Relaxed point defects in AgCu3In4Te8 (P1)

Each is one defect in a periodic cell, named by the atoms that it adds and removes. Nearby atoms may have rearranged, and its site needn't be the most stable one. Unless it was free, the lattice is the bulk crystal's, which may come from another functional.

One interstitial F atom (Ag3Cu9FIn12Te24, charge -1), relaxed in r2SCAN+rVV10:
49
Lattice="-9.3816 -7.0027 -0.0243 -9.383 7.0034 0.0248 3.1276 -1.3808 -11.2093" pbc="T T T"
Ag -3.066 -1.417 -11.156
Te -4.603 3.443 -10.681
Te -7.663 -3.561 -10.632
Te -1.546 -3.631 -10.594
In -9.41 -5.577 -9.708
In -12.614 1.131 -9.663
In -6.245 1.399 -9.746
F -13.757 -0.707 -9.146
Te 1.685 -0.67 -8.956
Te -10.571 -0.657 -8.921
Te -4.543 -0.669 -8.936
In -12.618 -2.525 -8.461
In -9.41 4.188 -8.377
In -6.239 -2.813 -8.329
Te -11.031 -4.856 -7.536
Te -7.759 2.078 -7.454
Te -4.686 -4.956 -7.426
Cu -15.626 0.041 -6.914
Cu -9.254 0.082 -6.856
Cu -3.072 0.082 -6.942
Te -8.014 -2.094 -6.257
Te -1.772 -2.066 -6.309
Te -14.302 -2.075 -6.236
Cu -9.431 -4.174 -5.65
Cu -3.1 -4.14 -5.582
Cu -6.213 2.828 -5.551
Te -7.885 -6.168 -5.109
Te -10.95 0.838 -5.061
Te -4.694 0.814 -5.059
In -12.503 -1.377 -4.218
In -6.217 -1.406 -4.199
In -0.011 -1.379 -4.223
Te -10.741 -3.474 -3.537
Te -4.456 -3.496 -3.494
Te -7.618 3.53 -3.52
In -6.25 -5.575 -2.9
In -3.108 1.439 -2.822
In -9.36 1.45 -2.832
Te -14.155 -0.798 -2.019
Te -7.88 -0.778 -2.014
Te -1.675 -0.822 -2.024
Cu -9.375 -2.786 -1.479
Cu -3.18 -2.801 -1.377
Cu -6.255 4.173 -1.447
Te -7.909 -4.769 -0.828
Te -11.038 2.22 -0.731
Te -4.775 2.21 -0.71
Ag -9.368 -6.994 -0.033
Ag -12.418 -0.053 -0.016

One interstitial F atom (Ag3Cu9FIn12Te24, charge +1), relaxed in r2SCAN+rVV10:
49
Lattice="-9.3816 -7.0027 -0.0243 -9.383 7.0034 0.0248 3.1276 -1.3808 -11.2093" pbc="T T T"
Ag -9.343 -1.353 -11.195
Te -7.688 -3.49 -10.672
Te -1.409 -3.499 -10.684
Te -4.587 3.524 -10.692
In -9.334 -5.6 -9.812
In -12.471 1.43 -9.795
In -6.206 1.414 -9.793
Te -10.8 -0.662 -8.963
Te -4.513 -0.673 -8.955
Te 1.753 -0.698 -9.007
In -12.523 -2.818 -8.421
In -6.232 -2.819 -8.374
In -9.387 4.19 -8.32
Te -10.939 -4.982 -7.554
Te -4.61 -4.963 -7.504
Te -7.788 2.017 -7.517
Cu -15.523 0.023 -7.052
Cu -9.365 0.068 -6.959
Cu -3.046 -0.002 -6.943
Te -14.27 -2.11 -6.324
Te -8.02 -2.042 -6.337
Te -1.704 -2.073 -6.226
Cu -9.387 -4.112 -5.709
Cu -3.105 -4.14 -5.582
Cu -6.243 2.8 -5.638
Te -7.823 -6.109 -5.355
Te -10.967 0.825 -5.093
Te -4.708 0.789 -5.129
In -12.462 -1.428 -4.263
In -6.199 -1.457 -4.246
In -9.194 5.704 -4.089
Te -10.707 -3.539 -3.568
Te -4.566 -3.627 -3.536
Te -7.559 3.454 -3.541
In -15.844 1.151 -2.884
In -9.336 1.399 -2.884
In -3.154 1.398 -2.875
F -17.333 -0.47 -2.474
Te -1.756 -0.865 -2.073
Te -7.87 -0.83 -2.057
Te -14.057 -0.841 -2.042
Cu -3.212 -2.894 -1.533
Cu -9.401 -2.802 -1.488
Cu -6.233 4.171 -1.465
Te -7.917 -4.734 -0.752
Te -11.007 2.218 -0.771
Te -4.777 2.195 -0.733
Ag -0.034 0.014 -0.115
Ag -6.241 -0.022 -0.003

One interstitial F atom (Ag3Cu9FIn12Te24, atomic moments summing to 0.8 μB), relaxed in r2SCAN+rVV10:
49
Lattice="-9.3816 -7.0027 -0.0243 -9.383 7.0034 0.0248 3.1276 -1.3808 -11.2093" pbc="T T T"
Ag -9.345 -1.356 -11.208
Te -7.692 -3.495 -10.669
Te -1.412 -3.501 -10.678
Te -4.582 3.509 -10.703
In -9.344 -5.596 -9.809
In -12.475 1.432 -9.79
In -6.21 1.418 -9.791
Te -10.801 -0.664 -8.972
Te -4.516 -0.675 -8.959
Te 1.738 -0.697 -9.008
In -12.524 -2.818 -8.43
In -6.235 -2.815 -8.372
In -9.394 4.195 -8.312
Te -10.942 -4.979 -7.556
Te -4.618 -4.965 -7.503
Te -7.791 2.022 -7.522
Cu -15.528 0.015 -7.049
Cu -9.365 0.069 -6.962
Cu -3.044 -0.005 -6.941
Te -14.265 -2.118 -6.327
Te -8.02 -2.04 -6.338
Te -1.705 -2.074 -6.218
Cu -9.383 -4.114 -5.71
Cu -3.106 -4.142 -5.578
Cu -6.242 2.793 -5.636
Te -7.822 -6.111 -5.347
Te -10.963 0.824 -5.092
Te -4.702 0.788 -5.125
In -12.457 -1.424 -4.268
In -6.2 -1.449 -4.248
In -9.191 5.71 -4.074
Te -10.704 -3.536 -3.571
Te -4.572 -3.626 -3.534
Te -7.564 3.455 -3.547
In -15.839 1.16 -2.88
In -9.336 1.41 -2.885
In -3.142 1.408 -2.876
F -17.317 -0.471 -2.462
Te -1.756 -0.861 -2.073
Te -14.058 -0.849 -2.059
Te -7.877 -0.828 -2.067
Cu -3.212 -2.889 -1.528
Cu -9.399 -2.8 -1.482
Cu -6.222 4.164 -1.475
Te -11.003 2.219 -0.773
Te -7.918 -4.738 -0.747
Te -4.77 2.188 -0.738
Ag -0.03 0.007 -0.103
Ag -6.242 -0.023 -0.006

One interstitial S atom (Ag3Cu9In12STe24, charge -2), loosely relaxed in r2SCAN+rVV10:
49
Lattice="-9.3816 -7.0027 -0.0243 -9.383 7.0034 0.0248 3.1276 -1.3808 -11.2093" pbc="T T T"
Ag -9.27 -1.543 -11.186
Ag -3.116 -1.401 -11.165
Te -4.536 3.298 -10.719
Te -7.654 -3.667 -10.605
Te -1.556 -3.601 -10.646
In -9.602 -5.556 -9.756
In -6.292 1.398 -9.792
In -12.56 1.19 -9.737
Te 1.399 -0.685 -9.055
S -14.154 -0.636 -9.1
Te -10.527 -0.663 -8.918
Te -4.596 -0.646 -8.95
In -0.159 -2.836 -8.364
In -12.62 -2.542 -8.411
In -6.288 -2.762 -8.291
Te -11.081 -4.842 -7.486
Te -7.797 2.091 -7.488
Te -4.629 -4.768 -7.411
Cu -15.37 -0.06 -7.263
Cu -3.147 0.094 -6.945
Cu -9.278 0.104 -6.838
Te -1.821 -2.022 -6.26
Te -8.06 -2.075 -6.215
Te -14.295 -2.216 -6.085
Cu -9.368 -4.244 -5.65
Cu -3.083 -4.104 -5.529
Cu -6.272 2.714 -5.529
Te -7.745 -6.235 -5.35
Te -11.008 0.817 -5.051
Te -4.727 0.76 -5.012
In 0.025 -1.291 -4.284
In -6.245 -1.45 -4.165
In -12.501 -1.436 -4.147
Te -10.731 -3.548 -3.555
Te -7.708 3.519 -3.578
Te -4.397 -3.445 -3.47
In -6.194 -5.566 -3.102
In -3.081 1.369 -2.796
In -9.43 1.459 -2.827
Te -14.174 -0.771 -2.002
Te -7.943 -0.764 -2.016
Te -1.541 -0.811 -1.986
Cu -6.285 4.185 -1.585
Cu -9.4 -2.804 -1.508
Cu -3.107 -2.749 -1.374
Te -7.786 -4.713 -1.052
Te -4.854 2.212 -0.82
Te -11.12 2.173 -0.727
Ag -18.559 0.042 -0.008

One interstitial S atom (Ag3Cu9In12STe24), loosely relaxed in r2SCAN+rVV10:
49
Lattice="-9.3816 -7.0027 -0.0243 -9.383 7.0034 0.0248 3.1276 -1.3808 -11.2093" pbc="T T T"
Ag 3.096 -1.368 -11.201
Ag -9.365 -1.389 -11.134
Te -4.352 3.654 -10.912
Te -1.375 -3.567 -10.665
Te -7.712 -3.523 -10.697
In -5.874 1.333 -10.285
In -9.393 -5.576 -9.773
In -12.51 1.423 -9.777
Te -10.885 -0.706 -8.973
Te -4.51 -0.704 -9
Te 1.649 -0.666 -8.95
S -6.617 2.982 -8.675
In -12.655 -2.836 -8.404
In -6.268 -2.82 -8.411
In -0.13 -2.761 -8.28
Te -4.697 -4.984 -7.524
Te -10.996 -4.939 -7.535
Cu -6.262 -6.961 -6.978
Cu -9.446 -0.119 -6.977
Cu -3.204 0.142 -6.951
Te -8.182 2.094 -6.993
Te -14.349 -2.082 -6.283
Te -8.032 -2.132 -6.329
Te -1.93 -1.973 -6.264
Cu -9.415 -4.196 -5.656
Cu -3.151 -4.144 -5.646
Cu -6.345 2.919 -5.34
Te -7.87 -6.177 -5.122
Te -10.958 0.873 -5.137
Te -4.805 0.901 -5.095
In -12.477 -1.356 -4.335
In -6.243 -1.382 -4.273
In -0.058 -1.358 -4.252
Te -10.747 -3.461 -3.583
Te -4.52 -3.499 -3.565
Te -7.693 3.627 -3.334
In -6.292 -5.569 -2.884
In -9.363 1.414 -2.893
In -3.136 1.461 -2.899
Te -7.886 -0.809 -2.064
Te -14.014 -0.696 -2.12
Te -1.684 -0.768 -2.047
Cu -5.974 4.257 -1.566
Cu -9.398 -2.802 -1.504
Cu -3.123 -2.813 -1.537
Te -7.938 -4.772 -0.771
Te -11.072 2.17 -0.825
Te -4.769 2.19 -0.752
Ag -6.176 -0.078 -0.021

One interstitial S atom (Ag3Cu9In12STe24, charge +2), loosely relaxed in r2SCAN+rVV10:
49
Lattice="-9.3816 -7.0027 -0.0243 -9.383 7.0034 0.0248 3.1276 -1.3808 -11.2093" pbc="T T T"
Ag -15.623 -1.373 -11.173
Ag -9.348 -1.354 -11.109
Te -7.665 -3.492 -10.764
Te -1.43 -3.575 -10.695
Te -4.568 3.529 -10.588
In -5.992 1.209 -9.973
In -9.325 -5.537 -9.82
In -12.524 1.408 -9.725
Te -4.454 -0.811 -8.913
Te -10.822 -0.698 -8.883
Te 1.698 -0.662 -8.948
In -6.274 -2.901 -8.428
In -0.226 -2.58 -8.385
In -12.515 -2.877 -8.26
Te -7.869 2.11 -7.828
Te -10.903 -5.043 -7.531
Te -4.722 -5.05 -7.482
Cu -15.675 -0.003 -6.906
Cu -9.414 0.01 -6.852
Cu -3.019 -0.023 -6.926
Te -8.032 -2.207 -6.365
Te -14.397 -2.152 -6.262
Te -1.81 -2.154 -6.166
Cu -9.408 -4.222 -5.64
Cu -3.236 -4.216 -5.575
S -7.967 1.185 -5.55
Cu -6.336 2.759 -5.527
Te -7.827 -6.156 -5.072
Te -4.554 0.851 -5.08
Te -11.2 0.736 -5.036
In -6.227 -1.321 -4.346
In 0.038 -1.34 -4.175
In -12.624 -1.513 -4.135
Te -10.713 -3.487 -3.556
Te -4.539 -3.461 -3.521
Te -7.563 3.631 -3.335
In -9.398 1.449 -2.943
In -6.259 -5.549 -2.821
In -3.045 1.438 -2.784
Te -7.855 -0.759 -2.126
Te -1.626 -0.819 -1.989
Te -14.165 -0.76 -1.935
Cu -9.31 -2.77 -1.54
Cu -12.501 4.174 -1.483
Cu -6.168 4.219 -1.28
Te -11.025 2.202 -0.764
Te -7.931 -4.78 -0.728
Te -4.77 2.17 -0.706
Ag -6.228 -0.077 -0.025

One interstitial S atom (Ag3Cu9In12STe24, charge -1, atomic moments summing to 0.7 μB), relaxed in r2SCAN+rVV10:
49
Lattice="-9.3816 -7.0027 -0.0243 -9.383 7.0034 0.0248 3.1276 -1.3808 -11.2093" pbc="T T T"
Ag -9.266 -1.522 -11.199
Ag -15.448 -1.361 -11.193
Ag -3.137 -1.405 -11.168
Te -1.556 -3.589 -10.659
Te -4.529 3.316 -10.716
Te -7.662 -3.661 -10.627
In -9.6 -5.544 -9.76
In -12.538 1.205 -9.752
In -6.295 1.398 -9.779
S -14.213 -0.603 -9.098
Te 1.374 -0.694 -9.045
Te -10.545 -0.667 -8.931
Te -4.599 -0.656 -8.945
In -0.185 -2.853 -8.354
In -12.612 -2.554 -8.42
In -6.298 -2.781 -8.319
Te -11.076 -4.858 -7.485
Te -7.803 2.093 -7.484
Te -4.579 -4.766 -7.408
Cu -15.37 -0.003 -7.234
Cu -9.274 0.091 -6.854
Cu -3.153 0.09 -6.943
Te -8.054 -2.088 -6.238
Te -1.845 -2.033 -6.25
Te -14.289 -2.176 -6.116
Cu -9.367 -4.242 -5.655
Cu -6.271 2.747 -5.541
Cu -12.462 2.89 -5.445
Te -7.739 -6.227 -5.333
Te -10.982 0.82 -5.059
Te -4.733 0.781 -5.025
In 0.03 -1.324 -4.286
In -12.467 -1.419 -4.162
In -6.253 -1.433 -4.186
Te -10.728 -3.552 -3.558
Te -7.689 3.514 -3.566
Te -4.434 -3.443 -3.444
In -6.182 -5.6 -3.072
In -9.415 1.447 -2.823
In -3.098 1.383 -2.806
Te -14.149 -0.796 -2.015
Te -7.935 -0.782 -2.024
Te -1.541 -0.793 -1.994
Cu -6.267 4.179 -1.573
Cu -9.395 -2.815 -1.511
Cu -3.096 -2.744 -1.376
Te -7.813 -4.75 -1.025
Te -4.856 2.198 -0.806
Te -11.102 2.184 -0.73

One interstitial S atom (Ag3Cu9In12STe24, charge +1, atomic moments summing to 0.7 μB), loosely relaxed in r2SCAN+rVV10:
49
Lattice="-9.3816 -7.0027 -0.0243 -9.383 7.0034 0.0248 3.1276 -1.3808 -11.2093" pbc="T T T"
Ag -15.52 -1.358 -11.153
Te -7.76 -3.5 -10.643
Te -4.578 3.47 -10.606
Te -1.067 -4.122 -10.225
In -6.283 1.402 -9.771
In -9.429 -5.573 -9.734
In -12.733 1.232 -9.699
Te -10.842 -0.722 -8.955
Te 1.72 -0.634 -8.99
Te -4.568 -0.668 -8.894
In -6.309 -2.801 -8.357
In -12.507 -2.877 -8.322
In -9.2 4.26 -8.044
Te -4.756 -4.974 -7.461
Te -10.944 -5.022 -7.43
Te -7.737 1.94 -7.386
Cu -9.369 -0.008 -6.954
Cu -15.631 0.01 -6.944
Cu -3.118 0.019 -6.863
Te -14.313 -2.116 -6.315
Te -8.058 -2.107 -6.273
Te -1.804 -2.098 -6.243
Cu -9.392 -4.183 -5.571
Cu -12.512 2.786 -5.623
Cu -6.166 2.767 -5.533
Te -7.827 -6.175 -5.124
Te -11.021 0.771 -5.139
Te -4.697 0.745 -4.976
In -12.529 -1.442 -4.248
In -6.28 -1.443 -4.172
In -9.296 5.608 -4.241
Te -4.496 -3.56 -3.587
Te -10.804 -3.549 -3.532
Te -7.6 3.486 -3.536
In -9.399 1.419 -2.964
In -15.629 1.377 -2.855
In -3.101 1.333 -2.744
Te -8.036 -0.825 -2.069
Te -14.158 -0.828 -2.041
Te -1.448 -0.828 -2.03
Cu -3.083 -2.769 -1.573
Cu -9.524 -2.811 -1.47
Cu -6.334 4.24 -1.453
Te -7.951 -4.736 -0.831
Te -11.026 2.185 -0.826
S -4.512 -1.125 -0.705
Te -4.796 2.341 -0.733
Ag -6.53 0.298 -0.079
Ag -12.528 0.016 -0.003

One interstitial Cl atom (Ag3ClCu9In12Te24, charge -1), relaxed in r2SCAN+rVV10:
49
Lattice="-9.3816 -7.0027 -0.0243 -9.383 7.0034 0.0248 3.1276 -1.3808 -11.2093" pbc="T T T"
Ag -9.47 -1.335 -11.203
Ag -3.043 -1.294 -11.155
Te -4.588 3.565 -10.653
Te -1.494 -3.493 -10.638
Te -7.749 -3.531 -10.528
In -9.411 -5.607 -9.778
In -3.212 -5.561 -9.808
In -6.272 1.521 -9.757
Te 1.672 -0.686 -8.969
Te -10.862 -0.613 -8.985
Te -4.615 -0.623 -8.991
In -12.536 -2.762 -8.373
In -6.286 -2.78 -8.305
In -9.415 4.181 -8.321
Te -10.994 -4.96 -7.551
Te -4.716 -4.958 -7.493
Te -7.808 2.045 -7.464
Cu -6.26 -6.958 -6.986
Cu -9.344 0.045 -7.022
Cu -3.168 0.083 -6.989
Te -14.315 -2.061 -6.323
Te -8.073 -2.068 -6.276
Te -1.828 -2.018 -6.332
Cu -9.409 -4.201 -5.7
Cu -3.133 -4.119 -5.653
Cu -6.272 2.879 -5.584
Te -7.885 -6.173 -5.154
Te -10.956 0.909 -5.247
Te -4.753 0.85 -5.123
In -6.197 -1.398 -4.266
In -0.03 -1.374 -4.254
In -12.496 -1.313 -4.243
Te -10.795 -3.595 -3.656
Te -4.502 -3.526 -3.55
Te -7.673 3.529 -3.538
In -6.381 -5.525 -2.876
In -9.435 1.393 -2.883
In -3.152 1.393 -2.89
Cl -11.005 -0.657 -2.182
Te -14.353 -0.757 -2.093
Te -7.705 -0.739 -2.058
Te -1.677 -0.809 -2.044
Cu -9.494 -2.633 -1.565
Cu -3.208 -2.769 -1.463
Cu -6.358 4.215 -1.471
Te -8.029 -4.649 -0.793
Te -4.779 2.296 -0.783
Te -11.043 2.352 -0.7
Ag -9.379 -6.933 -0.056

One interstitial Cl atom (Ag3ClCu9In12Te24, charge +1), relaxed in r2SCAN+rVV10:
49
Lattice="-9.3816 -7.0027 -0.0243 -9.383 7.0034 0.0248 3.1276 -1.3808 -11.2093" pbc="T T T"
Ag -9.316 -1.407 -11.197
Ag -3.181 -1.444 -11.194
Te -1.423 -3.501 -10.689
Te -7.676 -3.517 -10.645
Te -4.742 3.508 -10.491
In -9.381 -5.557 -9.761
In -3.14 -5.527 -9.797
In -6.376 1.362 -9.735
Te -10.84 -0.65 -9.045
Te -4.586 -0.637 -8.951
Te 1.745 -0.598 -8.947
In -0.022 -2.696 -8.394
In -12.499 -2.779 -8.335
In -6.211 -2.839 -8.349
Te -4.603 -4.967 -7.46
Te -10.942 -4.925 -7.489
Te -7.908 2.08 -7.396
Cu -9.268 -0.101 -7.13
Cu -3.207 0.192 -6.956
Cu -6.249 -6.867 -6.924
Te -14.382 -2.061 -6.358
Te -1.76 -1.833 -6.363
Te -8.007 -2.136 -6.304
Cu -2.976 -3.959 -5.748
Cu -9.413 -4.167 -5.591
Cu -6.28 2.853 -5.552
Te -10.498 1.271 -5.418
Te -7.827 -6.114 -5.052
Te -4.759 0.854 -5.036
In -6.221 -1.421 -4.238
In 0.018 -1.328 -4.234
In -13.076 -2.042 -3.931
Cl -12.228 0.341 -3.702
Te -4.414 -3.496 -3.606
Te -10.786 -3.546 -3.503
Te -7.53 3.656 -3.454
In -9.205 1.521 -2.888
In -3.13 1.331 -2.79
In -15.558 1.426 -2.82
Te -7.919 -0.817 -2.085
Te -1.616 -0.853 -2.006
Te -14.407 -0.917 -1.718
Cu -9.421 -2.802 -1.47
Cu -12.513 4.159 -1.463
Cu -6.448 4.044 -1.171
Te -7.893 -4.738 -0.79
Te -11.024 2.179 -0.814
Te -4.804 2.157 -0.677
Ag -9.369 -6.914 -0.034

One interstitial Cl atom (Ag3ClCu9In12Te24, atomic moments summing to 0.8 μB), loosely relaxed in r2SCAN+rVV10:
49
Lattice="-9.3816 -7.0027 -0.0243 -9.383 7.0034 0.0248 3.1276 -1.3808 -11.2093" pbc="T T T"
Ag -3.05 -1.268 -11.132
Te -1.499 -3.478 -10.663
Te -4.606 3.578 -10.664
Te -7.756 -3.564 -10.428
In -3.215 -5.537 -9.828
In -6.271 1.505 -9.762
In -9.43 -5.644 -9.723
Te 1.676 -0.703 -8.954
Te -10.839 -0.604 -9.036
Te -4.613 -0.626 -8.972
In -12.524 -2.757 -8.399
In -6.246 -2.797 -8.253
In -9.422 4.17 -8.334
Te -11.034 -4.972 -7.533
Te -4.683 -4.991 -7.476
Te -7.809 2.046 -7.478
Cu -6.253 -6.962 -6.982
Cu -9.357 0.057 -7.044
Cu -3.176 0.054 -6.959
Te -14.3 -2.059 -6.341
Te -8.087 -2.061 -6.284
Te -1.822 -2.041 -6.333
Cu -9.406 -4.201 -5.73
Cu -3.092 -4.155 -5.647
Cu -6.265 2.884 -5.611
Te -7.892 -6.171 -5.168
Te -10.937 0.861 -5.201
Te -4.756 0.857 -5.112
In -6.2 -1.397 -4.298
In -0.026 -1.379 -4.269
In -12.52 -1.329 -4.242
Te -10.806 -3.601 -3.689
Te -4.494 -3.512 -3.574
Te -7.643 3.541 -3.551
In -6.399 -5.48 -2.899
In -9.394 1.41 -2.881
In -3.173 1.394 -2.866
Te -1.676 -0.806 -2.06
Te -14.365 -0.726 -2.104
Te -7.689 -0.734 -2.05
Cl -10.986 -0.739 -2.035
Cu -9.523 -2.573 -1.594
Cu -3.22 -2.754 -1.48
Cu -6.353 4.226 -1.462
Te -8.092 -4.631 -0.809
Te -4.782 2.315 -0.76
Te -11.034 2.382 -0.739
Ag -9.416 -6.937 -0.056
Ag -12.562 0.065 -0.053

One interstitial Co atom (Ag3CoCu9In12Te24, charge +3, atomic moments summing to 3.5 μB), loosely relaxed in r2SCAN+rVV10:
49
Lattice="-9.3816 -7.0027 -0.0243 -9.383 7.0034 0.0248 3.1276 -1.3808 -11.2093" pbc="T T T"
Ag -15.529 -1.421 -11.201
Ag -3.131 -1.376 -11.182
Co -12.499 -1.272 -11.124
Te -7.723 -3.477 -10.694
Te -1.402 -3.453 -10.707
Te -4.476 3.46 -10.565
In -9.348 -5.59 -9.813
In -6.379 1.358 -9.756
In -3.1 -5.415 -9.714
Te -10.931 -0.698 -8.96
Te 1.752 -0.66 -9.002
Te -4.544 -0.607 -8.962
In -6.276 -2.757 -8.407
In -9.367 4.233 -8.366
In -12.549 -2.916 -8.151
Te -10.896 -5.052 -7.483
Te -4.735 -4.935 -7.499
Te -7.834 2.057 -7.462
Cu -6.238 -6.963 -7.001
Cu -3.13 0.026 -6.919
Cu -9.355 0.07 -6.913
Te -8.084 -2.08 -6.349
Te -1.794 -2.089 -6.341
Te -14.354 -2.066 -6.2
Cu -3.13 -4.165 -5.658
Cu -9.381 -4.166 -5.624
Cu -6.283 2.821 -5.556
Te -7.885 -6.199 -5.178
Te -10.992 0.835 -5.09
Te -4.722 0.846 -5.083
In -12.402 -1.445 -4.257
In -6.283 -1.368 -4.293
In -9.395 5.565 -4.232
Te -4.449 -3.403 -3.593
Te -10.701 -3.558 -3.51
Te -7.658 3.472 -3.495
In -6.219 -5.491 -3.08
In -9.388 1.365 -2.835
In -3.129 1.367 -2.828
Te -14.26 -0.783 -2.087
Te -7.869 -0.844 -2.025
Te -1.586 -0.815 -2.013
Cu -9.403 -2.804 -1.459
Cu -3.107 -2.806 -1.505
Cu -6.276 4.132 -1.468
Te -7.785 -4.821 -0.77
Te -11.095 2.184 -0.766
Te -4.786 2.204 -0.735
Ag -12.595 -0.017 -0.01

One interstitial Co atom (Ag3CoCu9In12Te24, charge +1, atomic moments summing to 1.9 μB), loosely relaxed in r2SCAN+rVV10:
49
Lattice="-9.3816 -7.0027 -0.0243 -9.383 7.0034 0.0248 3.1276 -1.3808 -11.2093" pbc="T T T"
Ag -6.226 -8.359 -11.219
Te -1.413 -3.389 -10.752
Te -7.707 -3.488 -10.671
Te -4.585 3.517 -10.627
In -3.104 -5.446 -9.943
In -9.385 -5.562 -9.787
In -6.266 1.461 -9.735
Te -10.763 -0.713 -8.999
Te -4.519 -0.596 -8.975
Te 1.724 -0.619 -8.971
In 0.007 -2.751 -8.41
In -6.284 -2.663 -8.417
In -12.516 -2.846 -8.349
Te -10.923 -4.987 -7.491
Te -4.802 -4.921 -7.491
Co -11.797 1.102 -7.481
Te -7.861 2.052 -7.479
Cu -15.637 0.028 -6.916
Cu -3.103 0.045 -6.92
Cu -9.439 0.067 -6.912
Te -14.312 -2.086 -6.32
Te -1.788 -2.094 -6.336
Te -8.043 -2.045 -6.312
Cu -9.372 -4.134 -5.628
Cu -12.499 2.793 -5.624
Cu -6.271 2.83 -5.611
Te -7.843 -6.138 -5.11
Te -4.713 0.854 -5.091
Te -10.985 0.791 -4.956
In -6.229 -1.369 -4.265
In 0.003 -1.358 -4.276
In -12.576 -1.457 -4.196
Te -10.736 -3.478 -3.552
Te -4.458 -3.457 -3.567
Te -7.592 3.574 -3.541
In -6.228 -5.529 -2.899
In -3.122 1.449 -2.85
In -9.279 1.502 -2.764
Te -7.894 -0.808 -2.066
Te -1.601 -0.755 -2.06
Te -14.191 -0.773 -2.012
Cu -9.408 -2.784 -1.482
Cu -3.096 -2.742 -1.525
Cu -6.293 4.223 -1.436
Te -7.928 -4.757 -0.794
Te -4.784 2.271 -0.753
Te -11.031 2.293 -0.74
Ag -12.413 0.039 -0.093
Ag -6.276 0.079 -0.04

One interstitial Co atom (Ag3CoCu9In12Te24, charge -1, atomic moments summing to 1.8 μB), relaxed in r2SCAN+rVV10:
49
Lattice="-9.3816 -7.0027 -0.0243 -9.383 7.0034 0.0248 3.1276 -1.3808 -11.2093" pbc="T T T"
Ag -6.197 -8.289 -11.162
Ag -9.388 -1.414 -11.096
Te -7.673 -3.492 -10.674
Te -1.431 -3.519 -10.717
Te -4.519 3.582 -10.672
In -9.331 -5.583 -9.788
In -3.145 -5.509 -9.759
In -6.213 1.526 -9.796
Te -4.556 -0.594 -9.029
Te -10.789 -0.568 -8.92
Te 1.738 -0.631 -8.909
In 0.002 -2.772 -8.419
In -12.469 -2.742 -8.376
In -6.243 -2.744 -8.378
Te -4.769 -4.969 -7.509
Te -10.872 -4.886 -7.525
Te -7.771 2.092 -7.497
Cu -3.092 0.176 -7.062
Cu -9.257 0.079 -6.935
Cu -6.351 -6.882 -6.826
Te -1.879 -2.015 -6.526
Te -14.293 -2.019 -6.379
Te -8.017 -2.08 -6.301
Cu -3.139 -4.147 -5.678
Cu -6.135 2.853 -5.66
Cu -9.266 -4.235 -5.597
Te -11.016 0.791 -5.157
Te -4.627 0.857 -5.124
Te -8.06 -6.404 -5.011
In -12.532 -1.418 -4.272
In -6.195 -1.317 -4.286
In -10.11 4.504 -3.907
Te -10.715 -3.46 -3.581
Te -4.534 -3.524 -3.574
Te -7.31 3.654 -3.552
Co -11.442 2.445 -3.239
In -6.39 -5.634 -3.002
In -9.07 1.589 -2.923
In -3.1 1.481 -2.831
Te -7.875 -0.788 -2.086
Te -14.075 -0.68 -2.043
Te -1.679 -0.684 -1.913
Cu -9.384 -2.783 -1.503
Cu -12.468 4.169 -1.506
Cu -6.11 4.304 -1.409
Te -7.874 -4.725 -0.777
Te -11.045 2.164 -0.696
Te -4.769 2.263 -0.714
Ag -6.208 0.001 -0.026

One interstitial Co atom (Ag3CoCu9In12Te24, charge -3), relaxed in r2SCAN+rVV10:
49
Lattice="-9.3816 -7.0027 -0.0243 -9.383 7.0034 0.0248 3.1276 -1.3808 -11.2093" pbc="T T T"
Ag -9.085 -1.401 -10.845
Te -4.327 3.653 -10.773
Te -1.488 -3.468 -10.664
Te -7.577 -3.639 -10.631
In -9.41 -5.629 -9.814
In -3.186 -5.519 -9.752
In -6.158 1.644 -9.829
Te 1.645 -0.785 -9.109
Te -4.564 -0.612 -8.981
Te -10.853 -0.622 -8.899
In -12.535 -2.799 -8.32
In -6.189 -2.798 -8.335
In -0.164 -2.785 -8.256
Te -7.905 2.007 -7.594
Te -10.988 -5.014 -7.535
Te -4.698 -4.993 -7.42
Cu -6.273 -7 -7.18
Cu -3.054 -0.121 -6.935
Cu -9.418 0.06 -6.892
Te -14.385 -2.079 -6.337
Te -8.052 -2.052 -6.334
Te -1.648 -2.066 -6.081
Cu -6.278 2.761 -5.784
Cu -9.421 -4.118 -5.704
Cu -3.064 -4.131 -5.609
Te -7.99 -6.212 -5.466
Te -4.72 0.809 -5.17
Te -11.053 0.746 -5.045
In -6.242 -1.384 -4.255
In -12.717 -1.438 -4.061
Te -7.633 3.325 -3.688
Te -10.762 -3.553 -3.582
Te -4.574 -3.561 -3.571
In -6.434 -5.601 -3.189
In -8.592 6.026 -3.145
In -9.404 1.348 -2.867
In -3.172 1.393 -2.875
Te -1.946 -0.971 -2.197
Te -7.906 -0.895 -2.028
Cu -6.235 4.361 -1.797
Te -14.045 -0.575 -1.692
Cu -9.344 -2.98 -1.537
Co -16.473 -0.167 -1.375
Cu -12.696 3.999 -1.411
Te -4.837 2.347 -0.826
Te -7.94 -4.947 -0.651
Te -11.016 2.201 -0.731
Ag -9.582 6.777 -0.142
Ag -6.237 0.094 -0.031
